Relaxed crystal structures

Cr2B3 (Cmcm), relaxed in LDA:
{"group": "Cmcm", "cell": {"a": 2.87, "b": 17.9, "c": 2.907}, "sites": [["Cr", "4c", 0, 0.0719, 0.25], ["Cr", "4c", 0, 0.7969, 0.25], ["B", "4c", 0, 0.381, 0.25], ["B", "4c", 0, 0.4763, 0.25], ["B", "4c", 0, 0.6729, 0.25]]}

Mo2B3 (Cmcm), relaxed in r2SCAN:
{"group": "Cmcm", "cell": {"a": 3.192, "b": 19.106, "c": 3.066}, "sites": [["Mo", "4c", 0, 0.0704, 0.25], ["Mo", "4c", 0, 0.8, 0.25], ["B", "4c", 0, 0.3835, 0.25], ["B", "4c", 0, 0.4771, 0.25], ["B", "4c", 0, 0.6696, 0.25]]}
